Relaxed structures from a DFT study of Cl substituting for Ni at the Σ3 (112)[1-10] symmetric tilt grain boundary in CsCl-type NiAl

They can include metastable forms and reference structures, such as a clean host or a free molecule. Learned potentials proposed many of the starting structures, and made any amorphous part.

A periodic cell (Al88ClNi87), relaxed in r2SCAN with the first 24 atoms held:
176
Lattice="8.0999 4.9602 0 -8.0999 4.9602 0 0 0 25.9508" pbc="T T T"
Al -1.013 0.835 0
Ni -5.063 3.319 0
Ni -1.013 3.319 0
Ni 3.037 3.319 0
Al -5.063 5.794 0
Al -1.012 5.795 0
Al 3.037 5.795 0
Ni -1.012 8.279 0
Al -3.038 2.48 1.306
Al 1.012 2.48 1.306
Ni -7.088 4.926 1.26
Ni -3.038 4.926 1.26
Ni 1.012 4.926 1.26
Ni 5.063 4.926 1.26
Al -3.037 7.44 1.306
Al 1.012 7.44 1.306
Al -3.038 2.48 24.645
Al 1.012 2.48 24.645
Al -3.037 7.44 24.645
Al 1.012 7.44 24.645
Ni -7.088 4.926 24.691
Ni -3.038 4.926 24.691
Ni 1.012 4.926 24.691
Ni 5.063 4.926 24.691
Ni -1.015 1.648 2.345
Ni -5.065 6.607 2.348
Ni -1.012 6.607 2.348
Ni 3.038 6.608 2.344
Al -5.064 4.138 2.373
Al -1.013 4.137 2.373
Al 3.038 4.138 2.377
Al -1.013 9.1 2.379
Al -3.039 5.792 3.546
Al 1.016 5.793 3.549
Al 1.007 0.834 3.553
Ni -3.037 3.329 3.562
Ni 1.011 3.331 3.572
Ni 5.06 3.328 3.577
Al 5.063 5.792 3.555
Ni 1.014 8.29 3.575
Al -1.016 2.49 4.707
Al 3.033 2.496 4.711
Ni -5.066 4.979 4.712
Ni -1.01 4.98 4.707
Ni 3.036 4.979 4.719
Ni 7.086 4.974 4.728
Al -1.012 7.454 4.709
Al 3.042 7.452 4.705
Ni 1.007 1.683 5.872
Al -3.036 4.146 5.867
Al 1.01 4.155 5.89
Al 5.058 4.153 5.895
Ni -3.04 6.639 5.856
Ni 1.019 6.644 5.863
Ni 5.062 6.633 5.88
Al 1.014 9.117 5.893
Al -1.013 0.84 7.048
Al -5.066 5.803 7.034
Al -1.008 5.802 7.034
Al 3.035 5.797 7.045
Ni -5.058 3.31 7.053
Ni -1.018 3.311 7.055
Ni 3.026 3.311 7.071
Ni -1.01 8.271 7.06
Ni -3.037 4.968 8.146
Al -3.034 2.5 8.232
Al 0.999 2.501 8.227
Ni -7.078 4.981 8.213
Ni 1.006 4.976 8.21
Ni 5.056 4.979 8.228
Al -3.041 7.465 8.204
Al 1.013 7.455 8.217
Ni -1.016 1.657 9.385
Al -1.02 4.147 9.367
Al -5.04 4.153 9.356
Al 3.025 4.158 9.386
Ni -5.083 6.627 9.367
Ni -1.027 6.629 9.373
Ni 3.04 6.623 9.37
Al -1.003 9.131 9.365
Al -3.07 5.798 10.44
Ni 5.068 3.376 10.549
Al 0.996 0.844 10.577
Ni 1.005 3.329 10.602
Ni -3.037 3.365 10.633
Al 1.024 5.797 10.564
Al 5.06 5.821 10.567
Ni 1.098 8.32 10.55
Al 3.028 2.486 11.643
Ni -0.985 4.943 11.642
Al -0.861 7.555 11.558
Al -1.012 2.476 11.666
Ni -5.078 4.978 11.653
Ni 3.047 4.976 11.699
Ni 7.06 4.986 11.717
Al 3.038 7.421 11.651
Ni 1.046 1.639 12.973
Al -3.183 3.995 12.976
Al 1.013 4.124 12.975
Al 5.035 4.154 12.975
Cl -2.273 6.288 12.977
Ni 1.073 6.596 12.973
Ni 5.058 6.572 12.974
Al 1.048 9.093 12.975
Ni 3.046 4.972 14.248
Ni 7.059 4.983 14.232
Al -1.013 2.473 14.284
Al 3.025 2.484 14.307
Ni -0.987 4.939 14.309
Ni -5.079 4.976 14.294
Al 3.037 7.418 14.299
Al -0.861 7.553 14.393
Ni 1.002 3.327 15.348
Ni -3.039 3.363 15.319
Al 0.995 0.842 15.373
Ni 5.066 3.374 15.402
Al 1.024 5.795 15.386
Al 5.06 5.819 15.382
Ni 1.098 8.319 15.399
Al -3.07 5.795 15.511
Ni -1.016 1.656 16.566
Al -1.02 4.145 16.584
Al -5.041 4.152 16.593
Al 3.024 4.157 16.564
Ni -5.084 6.626 16.584
Ni -1.028 6.627 16.577
Ni 3.04 6.623 16.58
Al -1.003 9.13 16.584
Al -3.034 2.499 17.718
Al 0.998 2.5 17.723
Ni -7.078 4.98 17.737
Ni 1.005 4.975 17.741
Ni 5.055 4.978 17.723
Al -3.041 7.464 17.746
Al 1.012 7.454 17.733
Ni -3.037 4.966 17.804
Al -1.013 0.838 18.902
Ni -5.058 3.309 18.897
Ni -1.018 3.309 18.896
Ni 3.025 3.31 18.88
Al -5.066 5.802 18.917
Al -1.008 5.801 18.915
Al 3.034 5.797 18.905
Ni -1.01 8.27 18.89
Ni 1.007 1.683 20.079
Al -3.037 4.145 20.084
Al 1.009 4.154 20.06
Al 5.058 4.152 20.055
Ni -3.04 6.637 20.094
Ni 1.018 6.642 20.086
Ni 5.062 6.631 20.07
Al 1.013 9.115 20.058
Al -1.016 2.489 21.244
Al 3.033 2.494 21.24
Ni -5.066 4.978 21.237
Ni -1.01 4.979 21.243
Ni 3.035 4.978 21.23
Ni 7.086 4.973 21.222
Al -1.012 7.453 21.241
Al 3.041 7.45 21.246
Al 1.008 0.832 22.399
Ni -3.037 3.328 22.388
Ni 1.01 3.329 22.379
Ni 5.061 3.327 22.373
Al -3.039 5.792 22.405
Al 1.016 5.793 22.401
Al 5.063 5.79 22.396
Ni 1.013 8.289 22.376
Ni -1.014 1.648 23.606
Al -5.064 4.138 23.577
Al -1.013 4.138 23.578
Al 3.038 4.138 23.574
Ni -5.064 6.607 23.602
Ni -1.012 6.607 23.602
Ni 3.039 6.607 23.606
Al -1.013 9.099 23.571

A periodic cell (Al88ClNi87), relaxed in r2SCAN with the first 24 atoms held:
176
Lattice="8.0999 4.9602 0 -8.0999 4.9602 0 0 0 25.9508" pbc="T T T"
Al -1.013 0.835 0
Ni -5.063 3.319 0
Ni -1.013 3.319 0
Ni 3.037 3.319 0
Al -5.063 5.794 0
Al -1.012 5.795 0
Al 3.037 5.795 0
Ni -1.012 8.279 0
Al -3.038 2.48 1.306
Al 1.012 2.48 1.306
Ni -7.088 4.926 1.26
Ni -3.038 4.926 1.26
Ni 1.012 4.926 1.26
Ni 5.063 4.926 1.26
Al -3.037 7.44 1.306
Al 1.012 7.44 1.306
Al -3.038 2.48 24.645
Al 1.012 2.48 24.645
Al -3.037 7.44 24.645
Al 1.012 7.44 24.645
Ni -7.088 4.926 24.691
Ni -3.038 4.926 24.691
Ni 1.012 4.926 24.691
Ni 5.063 4.926 24.691
Ni -1.012 1.652 2.345
Ni -5.062 6.614 2.349
Ni -1.012 6.611 2.344
Ni 3.038 6.615 2.346
Al -5.061 4.143 2.376
Al -1.011 4.14 2.374
Al 3.038 4.145 2.376
Al -1.01 9.104 2.375
Al -3.035 5.798 3.544
Al 1.016 5.802 3.549
Al 1.014 0.843 3.552
Ni -3.033 3.333 3.584
Ni 1.017 3.34 3.579
Ni 5.066 3.336 3.566
Al 5.064 5.803 3.551
Ni 1.016 8.301 3.576
Al -1.004 2.508 4.714
Al 3.044 2.519 4.716
Ni -5.055 5 4.713
Ni -1.007 4.991 4.709
Ni 3.04 5 4.716
Ni 7.089 4.991 4.715
Al -1.01 7.471 4.705
Al 3.039 7.474 4.714
Ni -3.03 6.654 5.84
Ni 1.031 1.703 5.864
Al -3.03 4.179 5.898
Al 1.02 4.172 5.894
Al 5.063 4.172 5.872
Ni 1.005 6.664 5.855
Ni 5.066 6.664 5.877
Al 1.018 9.134 5.891
Al -0.991 0.874 7.031
Al -5.036 5.836 7.031
Al -1.011 5.817 7.024
Al 3.028 5.841 7.038
Ni -1.009 3.338 7.075
Ni -5.05 3.352 7.073
Ni 3.049 3.358 7.107
Ni -1.022 8.29 7.076
Ni 5.065 5.048 8.134
Al 1.006 2.527 8.233
Al -3.033 2.551 8.226
Ni -7.012 5.034 8.189
Ni -3.024 5.036 8.24
Ni 0.99 5.012 8.203
Al -3.032 7.482 8.198
Al 1.039 7.484 8.216
Ni -0.958 6.592 9.339
Al -0.901 9.159 9.304
Ni -1.023 1.65 9.384
Al -5.058 4.173 9.404
Al -0.999 4.154 9.399
Al 2.997 4.194 9.379
Ni -5.075 6.634 9.374
Ni 3.042 6.621 9.399
Al 5.042 6.002 10.55
Al 1.022 0.866 10.577
Ni -3.034 3.421 10.623
Ni 1.043 3.362 10.626
Al -3.034 5.825 10.575
Al 1.015 5.816 10.572
Ni 0.991 8.314 10.599
Cl 5.302 3.687 10.949
Al -1.008 2.532 11.668
Al 2.989 2.503 11.699
Ni -1.042 5.028 11.703
Ni -5.036 5.069 11.718
Ni 7.148 5.07 11.713
Al -0.885 7.378 11.713
Al 3.028 7.528 11.679
Ni 2.952 5.103 11.776
Ni 0.992 1.65 13
Al -3.042 4.108 12.999
Al 0.976 4.136 12.994
Ni 1.042 6.603 13.026
Ni 5.049 6.579 12.982
Al 1.013 9.101 12.981
Ni -3.055 6.544 13.085
Al 5.004 4.139 13.226
Ni 7.064 4.976 14.244
Al 3.025 2.447 14.297
Al -1.03 2.457 14.291
Ni -5.078 4.963 14.259
Ni -1.032 4.974 14.265
Ni 2.996 4.974 14.269
Al -1.036 7.425 14.3
Al 3.035 7.413 14.296
Ni -3.048 3.28 15.348
Ni 0.997 3.303 15.334
Ni 1.006 8.266 15.329
Al 0.999 0.81 15.374
Ni 5.045 3.264 15.44
Al -3.052 5.743 15.413
Al 0.988 5.776 15.39
Al 5.048 5.774 15.413
Ni -1.018 1.625 16.572
Al -5.073 4.114 16.555
Al -1.024 4.115 16.557
Al 3.015 4.118 16.568
Ni -5.076 6.581 16.581
Ni -1.028 6.584 16.584
Ni 3.022 6.585 16.581
Al -1.014 9.082 16.558
Al -3.046 2.457 17.722
Al 1.001 2.468 17.715
Ni -7.091 4.946 17.723
Ni -3.048 4.927 17.743
Ni 0.996 4.947 17.731
Ni 5.052 4.929 17.74
Al 1.002 7.431 17.715
Al -3.05 7.41 17.753
Al -1.019 0.81 18.898
Ni -5.07 3.283 18.874
Ni -1.022 3.283 18.878
Ni 3.022 3.281 18.882
Al -5.072 5.769 18.907
Al -1.022 5.77 18.907
Al 3.028 5.77 18.903
Ni -1.016 8.242 18.879
Ni 1.004 1.667 20.079
Al -3.046 4.128 20.059
Al 1.003 4.136 20.055
Al 5.055 4.13 20.059
Ni -3.045 6.614 20.096
Ni 1.005 6.626 20.078
Ni 5.057 6.616 20.081
Al 1.008 9.097 20.052
Al -1.018 2.478 21.237
Al 3.03 2.478 21.24
Ni -5.068 4.961 21.23
Ni -1.02 4.963 21.232
Ni 3.031 4.963 21.227
Ni 7.084 4.963 21.225
Al -1.016 7.439 21.238
Al 3.032 7.438 21.236
Al 1.009 0.823 22.396
Ni -3.042 3.315 22.377
Ni 1.007 3.321 22.376
Ni 5.059 3.317 22.377
Al -3.043 5.78 22.403
Al 1.009 5.784 22.397
Al 5.059 5.78 22.397
Ni 1.009 8.281 22.374
Ni -1.014 1.642 23.603
Al -5.065 4.132 23.573
Al -1.015 4.132 23.574
Al 3.035 4.132 23.573
Ni -5.065 6.602 23.604
Ni -1.014 6.601 23.602
Ni 3.037 6.602 23.602
Al -1.014 9.093 23.572

A periodic cell (Al88ClNi87), relaxed in r2SCAN with the first 24 atoms held:
176
Lattice="8.0999 4.9602 0 -8.0999 4.9602 0 0 0 25.9508" pbc="T T T"
Al -1.013 0.835 0
Ni -5.063 3.319 0
Ni -1.013 3.319 0
Ni 3.037 3.319 0
Al -5.063 5.794 0
Al -1.012 5.795 0
Al 3.037 5.795 0
Ni -1.012 8.279 0
Al -3.038 2.48 1.306
Al 1.012 2.48 1.306
Ni -7.088 4.926 1.26
Ni -3.038 4.926 1.26
Ni 1.012 4.926 1.26
Ni 5.063 4.926 1.26
Al -3.037 7.44 1.306
Al 1.012 7.44 1.306
Al -3.038 2.48 24.645
Al 1.012 2.48 24.645
Al -3.037 7.44 24.645
Al 1.012 7.44 24.645
Ni -7.088 4.926 24.691
Ni -3.038 4.926 24.691
Ni 1.012 4.926 24.691
Ni 5.063 4.926 24.691
Ni -1.013 1.641 2.349
Ni -1.013 6.599 2.348
Al -5.065 4.139 2.38
Al -1.013 4.13 2.367
Al 3.039 4.138 2.379
Ni -5.064 6.608 2.357
Ni 3.038 6.609 2.356
Al -1.012 9.095 2.383
Al 1.008 0.827 3.557
Ni -3.039 3.326 3.565
Ni 1.014 3.325 3.565
Ni 5.062 3.327 3.579
Al -3.04 5.795 3.561
Al 1.013 5.794 3.561
Al 5.066 5.788 3.557
Ni 1.012 8.285 3.579
Al -1.013 2.486 4.712
Al 3.038 2.488 4.718
Ni -5.062 4.976 4.723
Ni -1.014 4.96 4.686
Ni 3.035 4.976 4.722
Ni 7.086 4.956 4.749
Al -1.014 7.442 4.708
Al 3.036 7.448 4.717
Ni 1.005 1.681 5.871
Al -3.04 4.145 5.879
Al 1.013 4.144 5.879
Al 5.056 4.157 5.899
Ni -3.043 6.64 5.917
Ni 1.015 6.64 5.916
Ni 5.069 6.641 5.871
Al 1.017 9.118 5.898
Al -1.015 5.783 6.997
Al -1.013 0.846 7.052
Ni -5.052 3.308 7.067
Ni -1.013 3.341 7.08
Ni 3.028 3.307 7.069
Al -5.092 5.788 7.055
Al 3.065 5.788 7.055
Ni -1.013 8.281 7.052
Al -3.053 2.463 8.238
Al 1.025 2.463 8.238
Ni -3.113 4.917 8.182
Ni 1.085 4.916 8.179
Al -3.064 7.461 8.226
Al 1.041 7.463 8.223
Ni -7.11 4.933 8.258
Ni 5.082 4.933 8.258
Ni -1.013 1.593 9.39
Al -1.014 3.972 9.367
Al -5.07 4.148 9.417
Al 3.044 4.149 9.417
Ni -5.027 6.621 9.394
Ni 2.999 6.62 9.394
Al -1.014 9.114 9.413
Cl -1 6.304 9.795
Al 1.02 0.875 10.592
Ni -3.022 3.368 10.614
Ni 0.998 3.365 10.613
Al 5.054 5.836 10.592
Ni 5.006 3.406 10.687
Al -3.191 5.779 10.681
Al 1.169 5.776 10.687
Ni 1.071 8.368 10.688
Al -1.013 2.495 11.679
Al 3.006 2.515 11.694
Ni 7.088 5.017 11.689
Al 3.069 7.476 11.694
Ni -5.128 5.005 11.779
Ni -1.014 4.98 11.768
Ni 3.107 5.004 11.78
Al -1.013 7.586 11.833
Ni 1.001 1.671 12.986
Al -3.037 4.149 13.004
Al 1.012 4.149 13.004
Al 5.062 4.162 13.031
Ni -3.033 6.635 12.979
Ni 1.006 6.636 12.98
Ni 5.072 6.632 12.986
Al 1.013 9.123 13.031
Al -1.013 2.495 14.297
Al 3.032 2.512 14.304
Ni -5.049 5.033 14.27
Ni -1.013 5.011 14.279
Ni 3.022 5.033 14.271
Ni 7.087 4.99 14.255
Al 3.041 7.472 14.305
Al -1.013 7.442 14.381
Al 1.012 0.847 15.381
Ni -3.031 3.337 15.351
Ni 1.005 3.337 15.352
Ni 5.052 3.336 15.362
Al -3.035 5.807 15.39
Al 1.01 5.807 15.39
Al 5.062 5.808 15.381
Ni 1.021 8.297 15.361
Ni -1.013 1.649 16.571
Al -1.013 4.144 16.564
Al -5.059 4.159 16.561
Al 3.032 4.16 16.561
Ni -5.062 6.625 16.574
Ni -1.013 6.597 16.613
Ni 3.037 6.624 16.574
Al -1.012 9.111 16.569
Al -3.036 2.493 17.72
Al 1.01 2.493 17.72
Ni -7.088 4.973 17.731
Ni -3.034 4.97 17.736
Ni 1.009 4.97 17.738
Ni 5.062 4.972 17.73
Al -3.04 7.455 17.727
Al 1.015 7.455 17.726
Al -1.013 0.834 18.902
Ni -5.059 3.31 18.873
Ni -1.013 3.305 18.883
Ni 3.033 3.31 18.874
Al -5.063 5.797 18.902
Al -1.013 5.79 18.919
Al 3.038 5.798 18.902
Ni -1.012 8.264 18.885
Ni 1.01 1.681 20.082
Al -3.039 4.153 20.057
Al 1.012 4.153 20.057
Al 5.06 4.154 20.053
Ni -3.04 6.642 20.086
Ni 1.013 6.641 20.085
Ni 5.063 6.642 20.082
Al 1.015 9.114 20.053
Al -1.014 2.492 21.238
Al 3.036 2.495 21.236
Ni -5.063 4.981 21.228
Ni -1.013 4.976 21.235
Ni 3.036 4.979 21.228
Ni 7.086 4.976 21.227
Al -1.012 7.452 21.24
Al 3.038 7.455 21.235
Al 1.012 0.831 22.398
Ni -3.038 3.328 22.376
Ni 1.012 3.328 22.376
Ni 5.062 3.33 22.375
Al -3.039 5.792 22.399
Al 1.013 5.792 22.399
Al 5.062 5.792 22.397
Ni 1.014 8.289 22.374
Ni -1.012 1.645 23.6
Al -5.063 4.138 23.573
Al -1.013 4.137 23.575
Al 3.038 4.138 23.573
Ni -5.063 6.608 23.601
Ni -1.013 6.606 23.603
Ni 3.037 6.608 23.6
Al -1.012 9.097 23.573

A periodic cell (Al88ClNi87), relaxed in r2SCAN with the first 24 atoms held:
176
Lattice="8.0999 4.9602 0 -8.0999 4.9602 0 0 0 25.9508" pbc="T T T"
Al -1.013 0.835 0
Ni -5.063 3.319 0
Ni -1.013 3.319 0
Ni 3.037 3.319 0
Al -5.063 5.794 0
Al -1.012 5.795 0
Al 3.037 5.795 0
Ni -1.012 8.279 0
Al -3.038 2.48 1.306
Al 1.012 2.48 1.306
Ni -7.088 4.926 1.26
Ni -3.038 4.926 1.26
Ni 1.012 4.926 1.26
Ni 5.063 4.926 1.26
Al -3.037 7.44 1.306
Al 1.012 7.44 1.306
Al -3.038 2.48 24.645
Al 1.012 2.48 24.645
Al -3.037 7.44 24.645
Al 1.012 7.44 24.645
Ni -7.088 4.926 24.691
Ni -3.038 4.926 24.691
Ni 1.012 4.926 24.691
Ni 5.063 4.926 24.691
Ni -1.013 1.645 2.343
Ni -5.063 6.605 2.349
Ni 3.037 6.604 2.35
Al -5.063 4.136 2.379
Al -1.013 4.135 2.376
Al 3.038 4.136 2.379
Ni -1.013 6.605 2.352
Al -1.012 9.096 2.38
Al 1.01 0.825 3.551
Ni -3.039 3.325 3.575
Ni 1.014 3.325 3.575
Ni 5.064 3.325 3.573
Al -3.039 5.787 3.555
Al 1.012 5.788 3.555
Al 5.064 5.786 3.551
Ni 1.012 8.286 3.573
Al -1.013 2.48 4.703
Al 3.039 2.486 4.713
Ni -5.064 4.971 4.726
Ni -1.013 4.964 4.721
Ni 3.039 4.972 4.726
Ni 7.087 4.961 4.733
Al -1.013 7.443 4.716
Al 3.035 7.447 4.715
Ni 1.013 1.668 5.86
Al -3.039 4.147 5.902
Al 1.013 4.146 5.901
Al 5.061 4.142 5.897
Ni -3.038 6.631 5.872
Ni 1.011 6.629 5.873
Ni 5.062 6.628 5.86
Al 1.013 9.102 5.898
Al -1.013 0.824 7.05
Ni -1.014 3.283 7.042
Al -5.061 5.78 7.049
Al -1.014 5.781 7.042
Al 3.036 5.78 7.048
Ni -5.06 3.295 7.07
Ni 3.035 3.295 7.068
Ni -1.014 8.255 7.081
Al -3.037 2.476 8.209
Al 1.011 2.476 8.209
Ni -7.096 4.963 8.22
Ni 5.07 4.962 8.219
Al -3.044 7.449 8.229
Al 1.017 7.45 8.229
Ni -3.039 4.963 8.255
Ni 1.013 4.964 8.254
Al -1.014 4.133 9.346
Ni -1.013 6.632 9.347
Ni -1.013 1.675 9.388
Al -5.086 4.128 9.39
Al 3.059 4.128 9.389
Ni -5.084 6.599 9.371
Ni 3.059 6.599 9.37
Al -1.013 9.108 9.398
Ni -3.092 3.263 10.544
Ni 1.065 3.264 10.543
Al -3.063 5.796 10.544
Al 1.039 5.797 10.542
Al 1.018 0.799 10.579
Ni 5.069 3.284 10.632
Al 5.055 5.759 10.578
Ni 1.003 8.244 10.633
Al -1.014 2.373 11.649
Al 3.03 2.463 11.664
Ni -5.033 4.985 11.698
Ni 3.006 4.984 11.697
Ni 7.087 4.966 11.707
Al 3.043 7.422 11.663
Al -1.014 7.485 11.67
Cl -1.004 4.768 12.226
Ni 0.984 1.69 12.973
Al -3.225 4.102 13.039
Al 1.202 4.101 13.041
Al 5.063 4.161 12.982
Ni -3.142 6.659 13.007
Ni 1.116 6.661 13.005
Ni 5.089 6.651 12.971
Al 1.01 9.121 12.983
Ni 7.087 5.002 14.249
Al -1.013 2.46 14.331
Al 3.037 2.538 14.321
Ni -5.106 5.076 14.253
Ni 3.079 5.077 14.252
Al -1.012 7.474 14.285
Al 3.036 7.5 14.32
Ni -1.018 4.986 14.414
Ni 5.06 3.369 15.346
Ni 1.014 8.329 15.349
Al 0.995 0.865 15.389
Ni -3.026 3.357 15.362
Ni 0.998 3.357 15.362
Al -3.06 5.835 15.395
Al 1.032 5.833 15.393
Al 5.078 5.826 15.388
Ni -1.014 1.638 16.603
Al -1.012 4.139 16.619
Al -5.063 4.18 16.56
Al 3.036 4.18 16.559
Ni -5.085 6.644 16.577
Ni -1.014 6.618 16.58
Ni 3.059 6.646 16.576
Al -1.013 9.106 16.556
Al -3.035 2.507 17.732
Al 1.009 2.507 17.732
Ni -7.094 4.979 17.732
Ni -3.041 4.989 17.745
Ni 1.017 4.989 17.744
Ni 5.069 4.979 17.731
Al -3.04 7.468 17.716
Al 1.014 7.467 17.716
Al -1.013 0.837 18.916
Ni -5.064 3.323 18.875
Ni -1.013 3.306 18.909
Ni 3.038 3.324 18.875
Al -5.068 5.81 18.904
Al -1.012 5.803 18.909
Al 3.042 5.809 18.903
Ni -1.013 8.277 18.884
Ni 1.01 1.687 20.086
Al -3.041 4.16 20.061
Al 1.016 4.16 20.06
Al 5.061 4.159 20.055
Ni -3.039 6.646 20.078
Ni 1.012 6.647 20.078
Ni 5.063 6.647 20.087
Al 1.013 9.119 20.055
Al -1.013 2.494 21.25
Al 3.037 2.499 21.236
Ni -5.066 4.985 21.228
Ni -1.013 4.98 21.233
Ni 3.04 4.984 21.229
Ni 7.086 4.976 21.231
Al -1.013 7.455 21.238
Al 3.037 7.459 21.236
Al 1.011 0.834 22.4
Ni -3.039 3.333 22.379
Ni 1.014 3.332 22.379
Ni 5.062 3.329 22.373
Al -3.039 5.795 22.397
Al 1.013 5.795 22.397
Al 5.062 5.793 22.4
Ni 1.013 8.289 22.374
Ni -1.013 1.646 23.605
Al -5.064 4.14 23.573
Al -1.013 4.139 23.575
Al 3.038 4.14 23.573
Ni -5.063 6.609 23.601
Ni -1.013 6.608 23.6
Ni 3.037 6.61 23.601
Al -1.013 9.098 23.574

A slab (Al88ClNi87), relaxed in r2SCAN with the first 24 atoms held:
176
Lattice="8.0999 4.9602 0 -8.0999 4.9602 0 0 0 37.57" pbc="T T F"
Al -3.037 2.486 18.064
Al 1.013 2.486 18.064
Ni -7.087 4.933 18.107
Ni -3.037 4.933 18.107
Ni 1.013 4.933 18.107
Ni 5.063 4.933 18.107
Al -3.037 7.446 18.064
Al 1.013 7.446 18.064
Al -1.012 0.849 19.371
Ni -5.062 3.335 19.375
Ni -1.012 3.335 19.375
Ni 3.038 3.335 19.375
Al -5.062 5.809 19.371
Al -1.012 5.809 19.371
Al 3.038 5.809 19.371
Ni -1.012 8.295 19.375
Ni -7.087 4.955 20.629
Ni -3.037 4.955 20.629
Ni 1.013 4.955 20.629
Ni 5.063 4.955 20.629
Al -3.037 2.508 20.678
Al 1.013 2.507 20.678
Al -3.037 7.468 20.678
Al 1.013 7.468 20.678
Al -3.039 4.104 6.503
Al 1.011 4.104 6.503
Al 5.061 4.104 6.503
Al 1.011 9.064 6.503
Ni 1.011 1.575 6.651
Ni -3.039 6.535 6.651
Ni 1.011 6.535 6.651
Ni 5.061 6.535 6.651
Al -1.014 2.48 7.501
Al 3.036 2.48 7.501
Al -1.014 7.44 7.501
Al 3.036 7.44 7.501
Ni -5.064 4.982 7.604
Ni -1.014 4.982 7.604
Ni 3.036 4.982 7.604
Ni 7.086 4.982 7.604
Al 1.012 0.807 8.839
Ni -3.038 3.287 8.805
Ni 1.012 3.287 8.805
Ni 5.062 3.287 8.805
Al -3.038 5.767 8.839
Al 1.012 5.767 8.839
Al 5.062 5.768 8.839
Ni 1.012 8.248 8.805
Ni -1.013 1.683 9.946
Al -5.063 4.147 9.935
Al -1.013 4.147 9.935
Al 3.037 4.146 9.935
Ni -5.063 6.643 9.946
Ni -1.013 6.643 9.946
Ni 3.037 6.643 9.946
Al -1.013 9.107 9.935
Al -3.038 2.472 11.135
Al 1.012 2.472 11.135
Ni -7.087 4.943 11.144
Ni -3.037 4.943 11.144
Ni 1.013 4.943 11.144
Ni 5.063 4.943 11.144
Al -3.038 7.433 11.135
Al 1.012 7.433 11.135
Al -1.012 0.829 12.292
Ni -5.062 3.303 12.278
Ni -1.012 3.303 12.279
Ni 3.038 3.303 12.278
Al -5.062 5.79 12.292
Al -1.012 5.79 12.292
Al 3.038 5.79 12.292
Ni -1.012 8.263 12.279
Ni 1.013 1.665 13.48
Al -3.037 4.14 13.465
Al 1.013 4.14 13.465
Al 5.063 4.14 13.465
Ni -3.037 6.625 13.48
Ni 1.013 6.625 13.48
Ni 5.063 6.625 13.48
Al 1.013 9.1 13.465
Al -1.012 2.484 14.644
Al 3.038 2.484 14.644
Ni -5.062 4.968 14.628
Ni -1.012 4.968 14.628
Ni 3.038 4.968 14.628
Ni 7.088 4.968 14.628
Al -1.012 7.444 14.644
Al 3.038 7.444 14.644
Al 1.013 0.831 15.806
Ni -3.036 3.327 15.789
Ni 1.013 3.327 15.789
Ni 5.063 3.327 15.789
Al -3.037 5.791 15.806
Al 1.013 5.791 15.806
Al 5.063 5.791 15.806
Ni 1.014 8.287 15.789
Ni -1.012 1.652 17.017
Al -5.062 4.141 16.985
Al -1.012 4.142 16.985
Al 3.038 4.141 16.985
Ni -5.062 6.612 17.019
Ni -1.012 6.612 17.018
Ni 3.038 6.612 17.019
Al -1.012 9.102 16.985
Ni -1.012 1.674 21.728
Ni -5.059 6.624 21.721
Ni -1.012 6.635 21.723
Ni 3.036 6.624 21.72
Al -5.061 4.157 21.754
Al -1.012 4.164 21.762
Al 3.037 4.156 21.754
Al -1.012 9.124 21.757
Al 1.014 0.851 22.93
Ni 5.066 3.349 22.95
Al -3.032 5.811 22.935
Al 1.008 5.811 22.935
Al 5.062 5.811 22.93
Ni 1.01 8.309 22.95
Ni -3.035 3.347 22.963
Ni 1.011 3.347 22.963
Al -1.012 2.516 24.109
Al 3.044 2.495 24.079
Ni -5.058 4.979 24.1
Ni -1.012 5.003 24.119
Ni 3.034 4.98 24.099
Ni 7.088 5.006 24.107
Al -1.012 7.473 24.098
Al 3.032 7.455 24.079
Ni 1.019 1.69 25.259
Al -3.03 4.168 25.296
Al 1.006 4.168 25.296
Al 5.069 4.166 25.274
Ni -3.029 6.645 25.276
Ni 1.005 6.644 25.276
Ni 5.057 6.65 25.259
Al 1.008 9.126 25.274
Al -1.012 0.871 26.449
Ni -5.072 3.293 26.402
Ni 3.048 3.292 26.402
Al -5.052 5.791 26.422
Al 3.028 5.791 26.422
Ni -1.012 3.337 26.489
Al -1.012 5.822 26.457
Ni -1.012 8.299 26.456
Al -3.04 2.507 27.611
Al 1.015 2.508 27.612
Ni -7.086 5.004 27.589
Ni 5.061 5.004 27.589
Al -3.025 7.478 27.633
Al 1 7.479 27.633
Ni -3.024 5.007 27.655
Ni 1 5.008 27.655
Al -5.077 4.127 28.702
Al 3.051 4.127 28.702
Ni -5.049 6.608 28.73
Ni 3.024 6.608 28.73
Ni -1.013 1.729 28.84
Al -1.012 4.209 28.838
Ni -1.013 6.662 28.823
Al -1.013 9.165 28.763
Ni -3.057 3.321 29.904
Ni 1.03 3.321 29.905
Al 1.03 0.828 30.003
Ni 5.045 3.317 29.979
Al 5.044 5.788 30.002
Ni 1.028 8.277 29.979
Al -3.008 5.778 30.064
Al 0.983 5.778 30.064
Ni -5.042 4.882 30.887
Ni 3.016 4.882 30.887
Ni 7.086 5.005 31.002
Al -1.014 7.626 31.026
Al 3.017 2.446 31.051
Al -1.014 2.648 31.059
Al 3.056 7.406 31.051
Cl -1.013 1.469 32.924
